Relaxed structures from a DFT study of an adatom of Ti on free-standing monolayer GeS (puckered)

They can include metastable forms and reference structures, such as a clean host or a free molecule. Learned potentials proposed many of the starting structures, and made any amorphous part.

A slab (Ge50S50Ti, charge -2, net moment 2 μB), relaxed in r2SCAN+rVV10:
101
Lattice="17.6653 0 0 0 23.0312 0 0 0 19" pbc="T T F"
Ge 3.528 18.314 7.532
Ge 7.056 18.324 7.544
Ge 10.624 18.412 7.613
Ge 14.154 18.412 7.618
Ge 17.631 18.387 7.579
Ge 0.022 22.889 7.569
Ge 3.515 22.922 7.599
Ge 7.041 22.928 7.624
Ge 14.131 22.995 7.641
Ge 3.518 13.776 7.662
Ge 7.072 13.783 7.671
Ge 10.613 13.767 7.68
Ge 14.135 13.757 7.678
Ge 17.653 13.756 7.668
Ge 3.531 9.109 7.817
Ge 7.059 9.109 7.82
Ge 0.021 9.162 7.809
Ge 10.577 9.162 7.813
Ge 14.135 9.171 7.81
S 5.298 16.67 7.828
S 1.802 21.238 7.75
S 8.782 21.288 7.808
S 15.866 21.36 7.777
Ge 10.562 22.992 7.761
Ge 3.468 4.509 7.907
Ge 7.123 4.513 7.917
Ge 14.154 4.518 7.918
S 1.712 16.767 7.895
S 8.869 16.765 7.886
S 12.393 16.809 7.949
S 15.889 16.778 7.934
S 5.275 21.317 7.852
S 12.381 21.368 7.894
Ge 10.684 4.482 8.018
Ge 17.588 4.495 7.998
S 1.76 12.166 8.013
S 5.297 12.184 8.001
S 8.84 12.175 8.015
S 12.371 12.159 8.028
S 15.892 12.155 8.025
S 5.294 2.951 8.127
S 1.701 2.909 8.235
S 1.759 7.543 8.187
S 5.296 7.513 8.177
S 8.836 7.54 8.183
S 12.351 7.594 8.157
S 15.914 7.596 8.157
S 8.884 2.914 8.251
S 12.464 2.949 8.474
S 15.843 2.954 8.454
S 3.529 18.974 9.807
S 7.051 18.999 9.818
S 3.515 14.527 9.939
S 7.075 14.525 9.944
S 10.602 19.111 9.899
S 14.162 19.116 9.944
S 17.648 19.116 9.915
S 0.201 0.183 9.961
S 3.537 0.501 9.95
S 7.012 0.485 9.956
S 10.612 14.523 9.957
S 14.134 14.511 9.966
S 17.655 14.499 9.955
S 10.498 0.304 10.054
S 0.009 9.934 10.096
S 3.538 9.928 10.08
S 7.058 9.927 10.08
S 10.588 9.934 10.094
S 14.132 9.93 10.102
Ge 1.793 20.715 10.122
Ge 8.804 20.715 10.13
Ge 15.907 20.668 10.115
S 14.099 0.359 10.171
S 3.518 5.222 10.208
S 7.07 5.226 10.213
S 14.138 5.449 10.205
Ge 1.743 16.127 10.221
Ge 8.841 16.145 10.201
Ge 5.293 16.151 10.157
Ge 5.277 20.562 10.15
Ge 12.363 20.747 10.218
S 10.616 5.304 10.279
S 17.65 5.307 10.284
Ge 1.773 11.543 10.338
Ge 5.296 11.545 10.318
Ge 8.823 11.544 10.332
Ge 12.379 16.13 10.253
Ge 15.902 16.116 10.255
Ge 5.285 2.068 10.359
Ge 12.363 11.538 10.354
Ge 15.904 11.538 10.356
Ge 8.887 1.925 10.471
Ge 1.687 1.955 10.462
Ge 5.292 6.818 10.484
Ge 1.777 6.864 10.512
Ge 8.817 6.864 10.501
Ge 12.349 6.985 10.492
Ge 15.926 6.987 10.5
Ge 12.764 2.326 10.797
Ge 15.304 2.364 10.801
Ti 16.063 22.934 11.468

A slab (Ge50S50Ti, charge -2, net moment 4 μB), relaxed in r2SCAN+rVV10:
101
Lattice="17.6653 0 0 0 23.0312 0 0 0 19" pbc="T T F"
Ge 7.044 22.848 7.6
Ge 3.54 4.559 7.745
Ge 14.119 4.608 7.677
Ge 3.493 18.33 7.728
Ge 7.027 18.328 7.688
Ge 10.599 18.411 7.749
Ge 3.53 22.937 7.699
Ge 10.551 22.862 7.685
Ge 7.152 4.542 7.768
Ge 10.649 4.544 7.824
Ge 17.622 4.471 7.812
Ge 7.053 9.193 7.811
Ge 14.187 9.205 7.821
Ge 10.59 9.25 7.793
Ge 0 13.788 7.842
Ge 3.511 13.791 7.812
Ge 7.043 13.807 7.783
Ge 10.617 13.812 7.794
Ge 14.157 13.8 7.826
Ge 17.659 18.423 7.836
Ge 14.159 18.466 7.848
S 8.754 21.179 7.843
Ge 3.508 9.126 7.854
Ge 0.061 9.168 7.85
S 5.254 21.275 7.941
Ge 14.102 0.027 7.996
S 1.806 2.92 8.027
S 5.344 2.974 7.993
S 5.248 16.701 8.01
S 8.833 16.746 8.001
S 12.386 21.297 8
Ge 17.651 0.134 8.071
S 8.901 2.933 8.08
S 5.309 7.566 8.128
S 8.844 7.622 8.098
S 15.958 7.594 8.14
S 12.363 7.664 8.087
S 1.758 12.182 8.141
S 5.283 12.187 8.1
S 8.833 12.218 8.089
S 12.385 12.196 8.112
S 15.906 12.181 8.145
S 1.721 16.754 8.091
S 12.397 16.823 8.081
S 15.903 16.813 8.139
S 1.724 21.439 8.112
S 12.427 3.016 8.206
S 15.774 3.01 8.208
S 1.76 7.522 8.218
S 15.93 21.472 8.192
S 10.504 0.324 9.934
S 7.077 0.541 9.889
S 3.681 0.609 10.002
S 14.131 5.456 10.027
S 3.52 19.038 10.009
S 7.034 19.006 9.961
S 10.563 19.091 10.017
S 3.581 5.196 10.091
S 7.11 5.245 10.074
S 10.62 5.319 10.112
S 3.54 9.882 10.147
S 7.069 9.913 10.106
S 10.594 9.93 10.104
S 14.145 9.888 10.136
S 3.52 14.491 10.108
S 7.057 14.513 10.069
S 10.604 14.523 10.077
S 14.13 14.518 10.117
S 17.657 14.49 10.14
S 0.015 19.117 10.123
S 14.133 19.147 10.132
S 17.655 5.165 10.197
S 0.016 9.889 10.164
Ge 8.797 20.717 10.191
S 14.045 0.421 10.305
Ge 8.951 1.995 10.327
Ge 2.004 2.191 10.343
Ge 5.437 2.201 10.273
Ge 5.281 16.122 10.331
Ge 8.824 16.143 10.312
Ge 5.301 20.62 10.258
Ge 12.328 20.786 10.323
S 0.209 0.671 10.39
Ge 5.327 6.811 10.416
Ge 8.84 6.88 10.397
Ge 12.343 6.981 10.401
Ge 1.776 11.489 10.449
Ge 5.293 11.504 10.403
Ge 8.824 11.532 10.391
Ge 12.38 11.508 10.413
Ge 1.758 16.103 10.4
Ge 12.366 16.146 10.372
Ge 15.902 16.119 10.426
Ge 1.802 20.699 10.394
Ge 1.825 6.755 10.527
Ge 15.916 6.929 10.463
Ge 15.915 11.488 10.45
Ge 15.903 20.763 10.459
Ge 12.602 2.379 10.551
Ge 15.057 2.737 10.613
Ti 17.452 2.956 11.4

A slab (Ge50S50Ti, charge -2), relaxed in r2SCAN+rVV10:
101
Lattice="17.6653 0 0 0 23.0312 0 0 0 19" pbc="T T F"
Ge 17.487 22.19 7.168
S 1.717 20.815 7.56
Ge 3.618 18.15 7.957
Ge 17.639 18.221 8.086
Ge 14.231 22.699 8.118
Ge 7.065 18.337 8.216
Ge 10.587 18.294 8.195
Ge 3.577 13.671 8.347
Ge 14.099 18.305 8.284
Ge 10.67 22.931 8.335
Ge 7.103 13.695 8.413
Ge 0.008 13.753 8.372
Ge 10.594 13.773 8.445
Ge 14.111 13.815 8.437
S 1.808 16.612 8.377
S 5.379 16.612 8.482
S 12.305 16.635 8.507
S 15.871 16.618 8.479
S 8.795 16.711 8.544
S 15.932 20.977 8.484
S 12.397 21.228 8.492
S 8.812 21.426 8.529
Ge 3.052 22.735 8.549
Ge 7.014 0.157 8.631
S 15.933 3.261 8.553
Ge 0.143 4.8 8.621
Ge 14.069 4.75 8.571
Ge 14.108 9.202 8.645
Ge 17.653 9.244 8.606
S 5.182 21.528 8.628
Ge 10.529 4.548 8.736
Ge 7.159 9.228 8.688
Ge 10.615 9.177 8.697
Ge 3.592 9.25 8.654
S 1.779 12.118 8.742
S 12.395 3.017 8.794
Ge 3.672 4.745 8.785
S 5.342 12.081 8.776
S 8.863 12.122 8.817
S 12.364 12.185 8.808
S 15.883 12.192 8.772
Ge 6.983 4.497 8.976
S 12.374 7.592 9.038
S 15.897 7.625 8.957
S 1.783 7.685 8.97
S 5.378 7.677 9.027
S 0.143 0.638 9.097
S 8.802 2.938 9.128
S 1.897 3.244 9.069
S 8.869 7.577 9.06
S 5.156 3.028 9.506
Ge 1.888 20.591 9.999
S 3.557 18.992 10.195
S 14.347 0.451 10.351
S 0.125 18.824 10.384
Ge 16.299 1.882 10.47
S 14.15 18.851 10.536
S 10.572 19.007 10.451
S 7.045 19.088 10.478
S 0.04 14.545 10.609
S 3.562 14.472 10.585
Ge 17.063 21.063 10.559
S 10.791 0.454 10.658
S 7.071 14.491 10.667
S 10.579 14.548 10.687
S 14.127 14.589 10.687
Ge 1.819 16.153 10.739
Ge 5.305 16.105 10.812
Ge 15.924 16.228 10.817
Ge 12.494 20.454 10.807
Ge 5.231 20.646 10.8
Ge 8.85 20.689 10.793
S 7.155 0.406 10.932
S 14.175 5.242 10.926
S 3.546 9.985 10.928
S 14.146 9.998 10.905
S 17.655 10.005 10.877
Ge 8.822 16.151 10.877
Ge 12.366 16.256 10.851
Ti 1.423 22.806 10.875
Ge 12.583 2.007 10.956
S 10.648 5.233 11.043
S 0.012 5.38 10.96
S 7.117 9.993 10.962
S 10.632 9.982 10.957
S 3.571 5.615 11.068
Ge 1.767 11.619 11.081
Ge 5.331 11.603 11.122
Ge 12.384 11.623 11.131
Ge 15.896 11.638 11.094
S 7.094 5.391 11.198
Ge 8.881 11.621 11.153
Ge 8.893 1.882 11.307
Ge 12.415 6.827 11.32
Ge 15.876 6.915 11.252
Ge 1.71 7.088 11.29
Ge 2.025 2.43 11.386
Ge 8.934 6.906 11.367
Ge 5.39 7.125 11.359
S 3.542 0.52 11.467
Ge 4.553 2.695 11.832

A slab (Ge50S50Ti, charge -2), relaxed in HSE06:
101
Lattice="17.7165 0 0 0 23.2662 0 0 0 19" pbc="T T F"
Ge 17.437 22.432 7.109
S 1.829 21.284 7.172
Ge 3.492 18.045 7.869
Ge 10.583 18.322 8.211
Ge 7.02 18.374 8.182
Ge 14.381 22.707 8.172
Ge 10.82 23.021 8.281
Ge 3.218 23.104 8.309
Ge 14.119 18.355 8.399
S 8.922 21.554 8.429
S 5.285 21.781 8.351
Ge 7.192 0.102 8.496
Ge -0.001 18.301 8.542
S 16.147 21.019 8.527
S 12.502 21.281 8.529
Ge 3.544 13.712 8.615
Ge 7.064 13.722 8.604
Ge 10.571 13.828 8.641
S 1.767 16.555 8.6
S 5.316 16.683 8.574
S 12.302 16.676 8.597
S 8.756 16.771 8.595
S 15.974 3.335 8.696
Ge 17.682 13.847 8.683
Ge 14.114 13.882 8.679
S 15.911 16.689 8.665
Ge 14.09 4.804 8.777
Ge 0.09 4.917 8.821
S 12.425 3.056 8.933
Ge 10.555 4.593 8.928
Ge 17.657 9.344 8.932
S 0.168 0.613 9.003
Ge 3.645 4.896 8.962
Ge 3.557 9.346 8.96
Ge 7.154 9.304 8.968
Ge 10.621 9.251 8.971
Ge 14.114 9.293 8.954
S 5.317 12.11 9.033
S 1.735 12.187 9.041
S 8.835 12.18 9.057
S 12.351 12.257 9.054
S 15.893 12.275 9.09
S 1.873 3.368 9.181
Ge 7.012 4.609 9.159
S 8.807 2.995 9.255
S 8.874 7.647 9.321
S 12.384 7.669 9.32
S 15.903 7.716 9.263
S 1.742 7.776 9.267
S 5.356 7.763 9.295
Ge 2.074 21.035 9.499
S 5.151 3.164 9.601
S 3.445 19.28 9.917
S 14.437 0.359 10.351
S 10.537 19.102 10.439
S 6.993 19.3 10.373
Ge 16.396 1.787 10.469
Ge 5.189 20.908 10.539
Ge 17.473 21.024 10.543
S 10.849 0.355 10.594
S 14.107 18.905 10.641
Ge 8.851 20.847 10.705
Ti 1.51 23.065 10.736
S 7.209 0.274 10.804
S 3.577 14.529 10.84
S 7.035 14.629 10.819
S 10.528 14.683 10.847
S 17.697 18.784 10.835
S 0.009 14.679 10.909
S 14.086 14.71 10.893
Ge 5.266 16.225 10.933
Ge 12.466 20.525 10.851
Ge 12.644 1.876 11.004
Ge 1.839 16.245 10.955
Ge 8.783 16.303 10.951
Ge 12.331 16.396 10.96
Ge 15.89 16.37 11.022
S 14.181 5.252 11.144
S 10.652 5.243 11.249
S 17.692 5.407 11.183
S 3.524 10.066 11.236
S 7.11 10.054 11.242
S 10.621 10.073 11.225
S 14.133 10.096 11.212
S 17.665 10.096 11.205
S 3.61 0.546 11.293
Ge 8.935 1.727 11.317
S 3.55 5.647 11.283
Ge 2.021 2.405 11.416
S 7.094 5.431 11.408
Ge 1.738 11.71 11.379
Ge 5.326 11.678 11.383
Ge 8.863 11.704 11.398
Ge 12.366 11.729 11.383
Ge 15.892 11.732 11.405
Ge 15.877 6.92 11.526
Ge 12.42 6.826 11.574
Ge 8.951 6.925 11.607
Ge 1.673 7.11 11.56
Ge 5.377 7.155 11.606
Ge 4.532 2.721 11.891

A slab (Ge50S50Ti, charge -2, net moment 2 μB), relaxed in HSE06:
101
Lattice="17.7165 0 0 0 23.2662 0 0 0 19" pbc="T T F"
Ge 3.539 18.47 7.503
Ge 7.077 18.478 7.511
Ge 10.656 18.597 7.607
Ge 14.197 18.599 7.618
Ge 17.68 18.569 7.572
Ge 0.013 23.071 7.556
Ge 3.523 23.097 7.565
Ge 7.05 23.101 7.587
Ge 14.18 23.185 7.608
Ge 3.53 13.916 7.652
Ge 7.096 13.922 7.66
Ge 10.644 13.9 7.67
Ge 14.175 13.891 7.672
Ge 17.705 13.892 7.661
S 1.804 21.418 7.709
Ge 10.583 23.167 7.743
Ge 0.031 9.246 7.812
Ge 3.548 9.186 7.82
Ge 7.077 9.183 7.819
Ge 10.602 9.243 7.816
Ge 14.176 9.259 7.81
S 5.315 16.815 7.782
S 5.284 21.486 7.812
S 8.797 21.46 7.761
S 15.906 21.546 7.751
Ge 3.461 4.495 7.935
Ge 7.155 4.504 7.941
Ge 14.186 4.588 7.917
S 1.709 16.929 7.864
S 8.904 16.929 7.855
S 12.428 16.989 7.934
S 15.934 16.952 7.92
S 12.419 21.554 7.857
Ge 10.712 4.491 8.035
Ge 17.655 4.518 8.008
S 1.766 12.3 7.997
S 5.314 12.323 7.987
S 8.867 12.307 8
S 12.407 12.289 8.014
S 15.938 12.285 8.01
S 5.309 2.955 8.15
S 1.771 7.626 8.195
S 5.312 7.587 8.186
S 8.858 7.619 8.191
S 12.386 7.683 8.155
S 15.964 7.685 8.153
S 1.69 2.902 8.284
S 8.921 2.91 8.294
S 15.872 3.013 8.419
S 12.521 2.998 8.479
S 3.538 19.129 9.767
S 7.069 19.155 9.776
S 3.547 0.443 9.914
S 7.024 0.426 9.917
S 3.526 14.685 9.916
S 7.098 14.682 9.921
S 10.643 14.676 9.934
S 14.174 14.665 9.945
S 17.706 14.651 9.933
S 10.63 19.31 9.883
S 14.202 19.3 9.931
S 17.7 19.303 9.894
S 0.206 0.085 9.953
S 10.51 0.205 10.036
S 14.162 0.364 10.123
S 3.552 10.046 10.065
S 7.078 10.044 10.062
S 10.618 10.048 10.081
S 14.174 10.042 10.087
S 0.011 10.051 10.082
Ge 5.31 16.319 10.11
Ge 5.289 20.715 10.105
Ge 1.797 20.914 10.081
Ge 8.816 20.906 10.085
Ge 15.952 20.853 10.1
S 3.528 5.273 10.213
S 7.092 5.275 10.218
S 14.184 5.518 10.204
Ge 1.748 16.29 10.181
Ge 8.868 16.306 10.163
Ge 12.413 16.288 10.224
Ge 15.948 16.274 10.224
Ge 12.403 20.957 10.182
S 10.651 5.371 10.278
S 17.698 5.373 10.28
Ge 1.781 11.663 10.311
Ge 5.314 11.665 10.294
Ge 8.847 11.661 10.308
Ge 12.399 11.652 10.329
Ge 15.95 11.655 10.329
Ge 5.296 2.003 10.351
Ge 8.914 1.836 10.478
Ge 1.674 1.855 10.479
Ge 1.784 6.917 10.509
Ge 5.308 6.864 10.483
Ge 8.841 6.917 10.5
Ge 12.387 7.051 10.483
Ge 15.976 7.057 10.488
Ge 12.852 2.323 10.795
Ge 15.388 2.381 10.76
Ti 16.09 23.115 11.497

A slab (Ge50S50Ti), relaxed in r2SCAN+rVV10:
101
Lattice="17.6653 0 0 0 23.0312 0 0 0 19" pbc="T T F"
S 0.759 21.519 6.858
Ge 1.768 20.737 8.63
Ge 0.024 22.734 8.721
Ge 3.548 22.755 8.967
Ge 7.173 23.019 9.19
Ge 14.057 23.005 9.213
Ge 7.074 18.319 9.345
Ge 10.582 18.275 9.341
Ge 14.094 18.343 9.335
S 15.749 21.352 9.346
Ge 10.607 23.009 9.304
Ge 3.526 18.603 9.407
Ge 0.017 18.651 9.448
S 5.466 21.374 9.401
Ge 0.013 4.438 9.474
Ge 3.453 4.462 9.454
Ge 14.23 4.505 9.505
Ge 7.028 4.583 9.463
Ge 10.63 4.659 9.456
Ge 3.515 9.153 9.546
Ge 7.047 9.152 9.547
Ge 0.015 13.805 9.488
Ge 3.515 13.793 9.496
Ge 7.045 13.781 9.525
Ge 10.594 13.768 9.529
Ge 14.145 13.8 9.521
Ge 10.607 9.141 9.56
Ge 0.003 9.156 9.553
Ge 14.16 9.159 9.557
S 8.874 21.391 9.583
S 12.322 21.39 9.588
S 1.736 2.798 9.742
S 5.272 2.893 9.655
S 8.849 3.035 9.666
S 12.378 3.005 9.695
S 8.815 16.689 9.726
S 12.349 16.698 9.72
S 5.256 16.829 9.74
S 15.923 16.856 9.705
S 1.766 17.04 9.713
S 15.955 2.804 9.76
S 1.759 7.538 9.839
S 5.281 7.537 9.833
S 8.818 7.533 9.849
S 1.762 12.183 9.834
S 5.269 12.184 9.844
S 8.813 12.164 9.844
S 12.38 12.175 9.845
S 15.923 12.204 9.846
S 12.394 7.539 9.853
S 15.913 7.541 9.857
Ti 1.649 21.482 10.997
S 3.422 0.229 11.328
S 7.107 0.64 11.54
S 3.338 19.716 11.519
S 14.108 0.583 11.588
S 10.601 0.677 11.623
S 7.042 19.127 11.603
S 10.577 19.066 11.612
S 14.12 19.13 11.601
S 0.112 19.657 11.6
S 0.035 14.627 11.749
Ge 15.78 20.935 11.709
S 0.013 5.147 11.783
S 3.519 5.15 11.758
S 7.033 5.166 11.792
S 10.609 5.219 11.795
S 14.171 5.167 11.818
S 0.007 9.87 11.849
S 3.518 9.859 11.844
S 7.044 9.857 11.841
S 10.601 9.853 11.849
S 14.153 9.876 11.849
S 7.029 14.514 11.813
S 10.591 14.483 11.819
S 14.161 14.545 11.802
S 3.49 14.599 11.764
Ge 5.391 20.897 11.759
S 0.145 0.179 11.941
Ge 5.24 2.038 11.852
Ge 8.852 2.283 11.942
Ge 8.84 20.688 11.899
Ge 12.332 20.681 11.902
Ge 1.796 1.892 11.974
Ge 15.977 1.967 12.003
Ge 12.384 2.246 11.97
Ge 12.357 16.126 12.046
Ge 5.287 16.177 12.036
Ge 15.902 16.22 12
Ge 1.772 16.259 12.014
Ge 1.764 6.757 12.113
Ge 5.257 6.775 12.107
Ge 8.808 6.794 12.13
Ge 12.407 6.798 12.135
Ge 15.94 6.772 12.135
Ge 1.765 11.487 12.133
Ge 5.278 11.473 12.139
Ge 8.821 11.466 12.136
Ge 12.373 11.479 12.138
Ge 15.918 11.494 12.142
Ge 8.822 16.109 12.054

A slab (Ge50S50Ti), relaxed in HSE06:
101
Lattice="17.7165 0 0 0 23.2662 0 0 0 19" pbc="T T F"
S 0.745 21.705 6.844
Ge 1.749 20.948 8.624
Ge 0.003 22.95 8.685
Ge 3.556 22.974 8.979
Ge 7.193 23.243 9.21
Ge 14.09 23.219 9.219
S 15.782 21.562 9.338
Ge 10.635 23.236 9.328
Ge 7.092 18.503 9.387
Ge 10.608 18.451 9.373
Ge 14.132 18.54 9.369
Ge 3.542 18.786 9.436
S 5.481 21.595 9.413
Ge 0.021 4.47 9.512
Ge 3.461 4.496 9.488
Ge 14.276 4.548 9.534
Ge 7.052 4.628 9.495
Ge 10.665 4.701 9.486
Ge 0.015 13.935 9.504
Ge 3.53 13.926 9.517
Ge 7.068 13.918 9.546
Ge 10.626 13.911 9.547
Ge 14.187 13.936 9.534
Ge 0.018 18.824 9.478
Ge 0.006 9.234 9.572
Ge 3.527 9.233 9.567
Ge 7.072 9.232 9.567
Ge 10.639 9.221 9.575
Ge 14.201 9.237 9.574
S 8.898 21.621 9.615
S 12.35 21.614 9.614
S 5.291 2.935 9.688
S 12.42 3.045 9.72
S 8.876 3.077 9.692
S 12.386 16.881 9.749
S 15.973 17.057 9.741
S 1.747 2.833 9.793
S 16 2.846 9.796
S 8.838 16.868 9.763
S 5.271 17.017 9.793
S 1.775 17.227 9.766
S 1.767 7.62 9.871
S 5.302 7.62 9.861
S 8.848 7.613 9.876
S 12.428 7.62 9.878
S 15.96 7.623 9.883
S 1.769 12.318 9.853
S 5.288 12.316 9.862
S 8.842 12.302 9.857
S 12.417 12.314 9.857
S 15.969 12.336 9.86
Ti 1.666 21.692 10.978
S 3.428 0.205 11.33
S 3.345 19.939 11.529
S 14.153 0.584 11.592
S 7.126 0.653 11.558
S 10.634 0.699 11.64
S 7.059 19.342 11.632
S 10.607 19.269 11.635
S 14.164 19.344 11.624
S 0.122 19.888 11.599
Ge 15.833 21.164 11.703
S 0.012 5.214 11.808
S 3.534 5.215 11.783
S 7.06 5.233 11.817
S 14.21 5.235 11.838
S 10.642 5.278 11.818
S 7.071 9.969 11.849
S 10.626 14.635 11.834
S 3.505 14.745 11.781
S 7.055 14.658 11.829
S 14.203 14.7 11.808
S 0.031 14.779 11.759
Ge 5.399 21.123 11.771
S 0.162 0.16 11.906
Ge 5.248 2.038 11.866
S 0.007 9.981 11.856
S 3.531 9.97 11.853
S 10.635 9.969 11.851
S 14.192 9.988 11.853
Ge 8.865 20.894 11.925
Ge 12.368 20.888 11.924
Ge 1.809 1.869 12.004
Ge 16.033 1.951 12.014
Ge 8.879 2.304 11.959
Ge 12.43 2.258 11.983
Ge 15.944 16.368 12.026
Ge 1.772 6.819 12.139
Ge 5.277 6.84 12.13
Ge 1.772 11.595 12.145
Ge 5.298 11.582 12.149
Ge 8.851 11.581 12.141
Ge 12.41 11.592 12.142
Ge 15.963 11.602 12.149
Ge 5.311 16.315 12.074
Ge 8.85 16.256 12.079
Ge 12.394 16.28 12.063
Ge 1.779 16.397 12.051
Ge 15.985 6.838 12.156
Ge 8.84 6.857 12.151
Ge 12.442 6.862 12.155

A slab (Ge50S50Ti, charge +2, net moment 2 μB), relaxed in HSE06:
101
Lattice="17.7165 0 0 0 23.2662 0 0 0 19" pbc="T T F"
Ge 14.169 18.459 7.622
Ge 17.709 18.457 7.62
Ge 0.075 4.705 7.726
Ge 14.091 4.698 7.723
Ge 0.01 9.206 7.731
Ge 14.153 9.205 7.729
Ge 0 13.806 7.682
Ge 3.545 13.835 7.71
Ge 10.617 13.838 7.71
Ge 14.161 13.807 7.682
Ge 7.081 13.855 7.723
Ge 3.528 18.565 7.728
Ge 10.63 18.567 7.729
Ge 0.028 23.234 7.656
Ge 14.134 23.233 7.655
Ge 3.57 0.037 7.766
Ge 7.08 0.014 7.785
Ge 10.592 0.04 7.768
Ge 3.583 4.622 7.787
Ge 7.084 4.632 7.793
Ge 10.588 4.618 7.789
Ge 3.558 9.204 7.754
Ge 7.085 9.194 7.762
Ge 10.608 9.2 7.753
Ge 7.079 18.592 7.751
S 15.94 21.617 7.85
S 15.943 3.083 7.909
S 15.94 7.59 8.04
S 1.778 12.222 8.034
S 12.383 12.225 8.033
S 15.939 12.211 8.015
S 1.767 16.935 8.036
S 12.393 16.939 8.038
S 15.938 16.885 7.983
S 1.766 21.674 8.029
S 12.393 21.675 8.032
S 1.771 3.01 8.091
S 5.326 3.002 8.104
S 8.841 3 8.104
S 12.396 3 8.093
S 1.779 7.588 8.072
S 5.314 7.583 8.094
S 8.854 7.579 8.095
S 12.387 7.584 8.07
S 5.317 12.247 8.061
S 8.847 12.249 8.061
S 5.302 16.991 8.072
S 8.857 16.992 8.072
S 5.299 21.676 8.088
S 8.861 21.678 8.089
S 14.222 0.78 10.004
S 17.665 0.792 10.009
S 14.18 5.296 10.037
S 17.704 5.302 10.041
S 3.541 9.92 10.05
S 10.623 9.92 10.048
S 14.167 9.912 10.025
S 17.711 9.911 10.027
S 3.534 14.593 10.011
S 7.081 14.62 10.02
S 10.627 14.595 10.011
S 14.169 14.554 9.986
S 17.708 14.553 9.985
S 3.496 19.334 10.039
S 10.66 19.335 10.039
S 14.19 19.296 9.954
S 17.684 19.293 9.95
Ge 15.937 20.77 10.023
S 3.532 0.731 10.089
S 7.082 0.691 10.105
S 10.632 0.731 10.092
S 3.539 5.294 10.096
S 7.083 5.304 10.106
S 10.63 5.287 10.098
S 7.083 9.923 10.057
S 7.079 19.334 10.057
Ge 15.93 2.658 10.166
Ge 15.939 6.947 10.34
Ge 1.766 11.527 10.343
Ge 12.397 11.527 10.342
Ge 15.938 11.523 10.327
Ge 15.938 16.137 10.301
Ge 1.75 16.155 10.337
Ge 12.411 16.156 10.339
Ge 1.745 20.914 10.313
Ge 12.409 20.918 10.316
Ge 5.345 2.326 10.41
Ge 8.819 2.326 10.411
Ge 1.879 2.423 10.39
Ge 12.29 2.418 10.391
Ge 1.782 6.929 10.373
Ge 5.319 6.924 10.404
Ge 8.85 6.92 10.405
Ge 12.387 6.923 10.371
Ge 5.313 11.533 10.367
Ge 8.853 11.534 10.366
Ge 5.3 16.202 10.361
Ge 8.86 16.204 10.361
Ge 5.302 20.928 10.384
Ge 8.856 20.929 10.384
Ti 15.949 23.05 11.38

A slab (Ge50S50Ti, charge +1, net moment 1 μB), relaxed in HSE06:
101
Lattice="17.7165 0 0 0 23.2662 0 0 0 19" pbc="T T F"
Ge 0.033 18.486 7.733
Ge 3.581 18.491 7.711
Ge 7.114 18.486 7.697
Ge 10.638 18.485 7.706
Ge 14.212 18.502 7.746
Ge 0.135 23.118 7.728
Ge 10.674 0.002 7.809
Ge 6.994 9.246 7.839
Ge 10.582 9.291 7.828
Ge 0 13.835 7.795
Ge 10.635 13.849 7.764
Ge 14.185 13.831 7.783
Ge 3.52 13.855 7.784
Ge 7.064 13.865 7.769
Ge 14.161 23.066 7.832
Ge 3.641 23.238 7.804
Ge 7.156 23.255 7.799
Ge 7.057 4.646 7.904
Ge 10.543 4.771 7.878
Ge 3.476 9.168 7.884
Ge 14.19 9.245 7.879
Ge 17.709 9.189 7.916
S 16.021 21.498 7.889
Ge 3.475 4.59 7.986
Ge 14.201 4.679 7.973
S 5.341 16.887 8.038
S 8.873 16.87 8.022
S 1.891 21.53 7.982
S 12.382 21.495 7.963
S 1.762 12.247 8.139
S 12.403 12.243 8.112
S 15.949 12.236 8.136
S 5.289 12.266 8.111
S 8.846 12.268 8.096
S 1.785 16.913 8.079
S 12.45 16.927 8.078
S 15.973 16.91 8.072
S 5.387 21.625 8.059
S 8.92 21.643 8.077
S 5.297 3.012 8.21
S 8.86 3.071 8.192
S 12.349 3.198 8.247
Ge 17.549 4.488 8.21
S 5.26 7.595 8.216
S 8.798 7.686 8.151
S 12.368 7.686 8.162
S 1.722 7.55 8.271
S 15.933 7.615 8.28
S 1.701 2.944 8.357
S 15.714 2.93 8.651
S 3.606 19.231 10.002
S 7.132 19.241 9.992
S 10.631 19.194 9.998
S 0.252 0.417 10.092
S 3.65 0.602 10.143
S 7.162 0.639 10.11
S 10.753 0.718 10.102
S 7.049 9.991 10.128
S 10.595 9.991 10.129
S 0.008 14.595 10.09
S 3.549 14.614 10.079
S 7.09 14.6 10.064
S 10.643 14.603 10.059
S 14.185 14.588 10.077
S 0.04 19.291 10.057
S 14.241 19.317 10.075
Ge 16.011 20.807 10.115
S 14.089 0.077 10.244
S 7.062 5.346 10.205
S 10.56 5.475 10.183
S 3.519 9.961 10.158
S 14.153 9.977 10.168
S 17.708 9.969 10.193
S 3.511 5.277 10.279
S 14.082 5.458 10.255
Ge 8.864 16.209 10.34
Ge 5.382 20.841 10.339
Ge 8.892 20.84 10.348
Ge 1.893 20.871 10.296
Ge 12.338 20.855 10.275
S 17.662 5.325 10.424
Ge 5.279 11.588 10.425
Ge 8.821 11.601 10.41
Ge 12.376 11.591 10.429
Ge 1.782 16.196 10.39
Ge 5.331 16.215 10.356
Ge 12.415 16.186 10.382
Ge 15.955 16.183 10.383
Ge 5.406 2.235 10.475
Ge 8.932 2.247 10.459
Ge 12.163 2.754 10.546
Ge 5.279 6.919 10.527
Ge 8.765 7.043 10.468
Ge 12.314 7.102 10.482
Ge 1.767 11.576 10.456
Ge 15.936 11.579 10.455
Ge 1.897 2.177 10.582
Ge 1.762 6.92 10.59
Ge 15.906 7.006 10.601
Ge 14.802 2.302 10.759
Ti 16.107 23.249 11.303
